Relaxed structures: C2/c Ta6S(10-1) on Fm-3m Cu(100)

1 cell of Ta6S(10-1) on 12 of Cu(100), with [010] along [011]; the film is strained by +1.6% and −4.0% in the plane and +1.5% along its normal. The learned potential PET-MAD placed the film on the substrate, for up to three pairs of terminations. DFT then relaxed up to 6 Å on each side of the interface, with the rest of the substrate held and the rest of the film rigid, and the same atoms of each slab alone.

The interface (84 Cu, 8 S and 48 Ta atoms), relaxed in r2SCAN+rVV10:
140
Lattice="5.0479 0 0 0 15.1436 0 0 0 38.4" pbc="T T F"
Cu 0 -0.001 7.45
Cu 2.524 -0.001 7.45
Cu 0 2.523 7.45
Cu 2.524 2.523 7.45
Cu 0 5.047 7.45
Cu 2.524 5.047 7.45
Cu 0 7.571 7.45
Cu 2.524 7.571 7.45
Cu 0 10.095 7.45
Cu 2.524 10.095 7.45
Cu 0 12.618 7.45
Cu 2.524 12.618 7.45
Cu 1.261 1.261 9.168
Cu 3.785 1.261 9.168
Cu 1.261 3.785 9.168
Cu 3.785 3.785 9.168
Cu 1.261 6.308 9.168
Cu 3.785 6.308 9.168
Cu 1.261 8.832 9.168
Cu 3.785 8.832 9.168
Cu 1.261 11.356 9.168
Cu 3.785 11.356 9.168
Cu 1.261 13.88 9.168
Cu 3.785 13.88 9.168
Cu 0.001 0.001 10.945
Cu 2.525 0.001 10.945
Cu 0.001 2.525 10.945
Cu 2.525 2.525 10.945
Cu 0.001 5.049 10.945
Cu 2.525 5.049 10.945
Cu 0.001 7.573 10.945
Cu 2.525 7.573 10.945
Cu 0.001 10.097 10.945
Cu 2.525 10.097 10.945
Cu 0.001 12.62 10.945
Cu 2.525 12.62 10.945
Cu 1.262 1.262 12.699
Cu 3.786 1.262 12.699
Cu 1.262 3.786 12.699
Cu 3.786 3.786 12.699
Cu 1.262 6.31 12.699
Cu 3.786 6.31 12.699
Cu 1.262 8.834 12.699
Cu 3.786 8.834 12.699
Cu 1.262 11.358 12.699
Cu 3.786 11.358 12.699
Cu 1.262 13.882 12.699
Cu 3.786 13.882 12.699
Cu 5.044 5.056 14.449
Cu 2.528 12.627 14.448
Cu 2.574 -0.001 14.489
Cu 0.046 2.544 14.483
Cu 2.58 2.547 14.486
Cu 2.522 5.056 14.467
Cu 2.47 7.566 14.481
Cu 4.998 7.571 14.489
Cu 2.478 10.116 14.483
Cu 4.992 10.118 14.486
Cu 0.002 12.627 14.467
Cu 0.054 15.138 14.481
Cu 3.905 1.249 16.229
Cu 1.363 1.304 16.216
Cu 3.872 3.875 16.243
Cu 1.171 6.258 16.227
Cu 3.667 8.821 16.229
Cu 1.162 8.876 16.216
Cu 3.7 11.447 16.243
Cu 1.353 13.829 16.227
Cu 1.309 3.827 16.289
Cu 3.715 6.305 16.295
Cu 1.214 11.399 16.29
Cu 3.857 13.877 16.295
Cu 2.712 2.573 17.846
Cu 4.861 10.145 17.846
Cu 2.27 7.55 17.897
Cu 0.255 15.122 17.897
Cu 4.944 7.568 18.023
Cu 2.63 15.139 18.024
Cu 0.059 2.592 18.073
Cu 2.466 10.164 18.073
Cu 2.544 5.097 18.172
Cu 5.046 5.101 18.214
Cu 2.522 12.672 18.214
Cu 5.024 12.67 18.172
Ta 4.159 0.625 19.944
Ta 3.415 8.197 19.943
Ta 1.685 2.042 20.022
Ta 0.842 9.613 20.022
S 2.059 4.546 20.391
S 0.465 12.119 20.39
Ta 0.857 6.701 20.564
Ta 1.669 14.273 20.565
Ta 4.25 3.384 20.913
Ta 3.325 10.955 20.913
Ta 3.438 6.103 21.98
Ta 4.135 13.675 21.981
Ta 0.457 1.142 22.375
Ta 2.97 1.165 22.428
Ta 2.07 8.713 22.375
Ta 4.604 8.736 22.427
Ta 1.674 3.748 22.718
Ta 0.854 11.32 22.716
Ta 0.8 6.425 23.799
Ta 1.726 13.998 23.799
Ta 4.302 3.237 24.099
Ta 3.273 10.807 24.098
S 3.024 5.332 24.238
S 4.552 12.903 24.238
Ta 4.312 0.199 24.692
Ta 3.261 7.77 24.693
Ta 1.671 1.62 25.045
Ta 0.851 9.188 25.043
Ta 1.675 4.175 25.983
Ta 0.855 11.747 25.982
Ta 4.325 5.594 26.314
Ta 3.253 13.164 26.313
S 3.023 0.431 26.762
S 4.55 8.004 26.767
Ta 4.327 2.53 26.903
Ta 3.249 10.102 26.901
Ta 1.783 6.989 27.218
Ta 0.742 14.564 27.22
Ta 1.71 2.044 28.308
Ta 0.822 9.617 28.307
Ta 3.013 4.619 28.57
Ta 0.495 4.654 28.61
Ta 2.035 12.227 28.611
Ta 4.565 12.189 28.565
Ta 3.365 14.824 29.049
Ta 4.213 7.256 29.055
Ta 4.296 2.396 30.016
Ta 3.294 9.976 30.02
Ta 1.74 6.662 30.266
Ta 0.789 14.235 30.262
S 1.907 1.275 30.767
S 0.613 8.845 30.764
Ta 1.779 3.787 30.932
Ta 0.754 11.361 30.932
Ta 4.252 5.15 31.034
Ta 3.331 12.727 31.032

The strained slab of C2/c Ta6S(10-1) alone (8 S and 48 Ta atoms), relaxed in r2SCAN+rVV10:
56
Lattice="5.0479 0 0 0 15.1436 0 0 0 25.6" pbc="T T F"
Ta 4.284 0.616 7.219
Ta 3.29 8.188 7.218
Ta 1.808 2.096 7.341
Ta 0.719 9.668 7.341
S 1.839 4.549 7.529
S 0.687 12.121 7.529
Ta 0.775 6.761 8.036
Ta 1.751 14.332 8.037
Ta 4.305 3.474 8.31
Ta 3.269 11.046 8.309
Ta 3.358 6.191 9.269
Ta 4.216 13.763 9.269
Ta 0.505 1.222 9.676
Ta 3.027 1.228 9.722
Ta 2.021 8.793 9.676
Ta 4.548 8.799 9.721
Ta 1.736 3.801 9.971
Ta 0.791 11.372 9.97
Ta 0.749 6.47 11.083
Ta 1.778 14.043 11.084
Ta 4.328 3.324 11.386
Ta 3.246 10.895 11.385
S 3.002 5.405 11.541
S 4.574 12.977 11.54
Ta 4.327 0.266 11.985
Ta 3.248 7.838 11.986
Ta 1.671 1.686 12.335
Ta 0.851 9.255 12.333
Ta 1.675 4.242 13.273
Ta 0.855 11.814 13.272
Ta 4.325 5.66 13.604
Ta 3.253 13.231 13.602
S 3.023 0.497 14.051
S 4.55 8.071 14.056
Ta 4.327 2.596 14.193
Ta 3.249 10.169 14.191
Ta 1.783 7.056 14.508
Ta 0.743 14.63 14.509
Ta 1.71 2.111 15.597
Ta 0.822 9.684 15.597
Ta 0.495 4.721 15.9
Ta 3.013 4.685 15.859
Ta 2.035 12.293 15.901
Ta 4.566 12.256 15.854
Ta 4.213 7.322 16.344
Ta 3.365 14.89 16.338
Ta 4.296 2.462 17.306
Ta 3.294 10.042 17.309
Ta 1.74 6.729 17.555
Ta 0.79 14.301 17.552
S 1.907 1.342 18.057
S 0.613 8.912 18.054
Ta 1.779 3.854 18.222
Ta 0.754 11.428 18.221
Ta 4.252 5.216 18.324
Ta 3.331 12.793 18.322
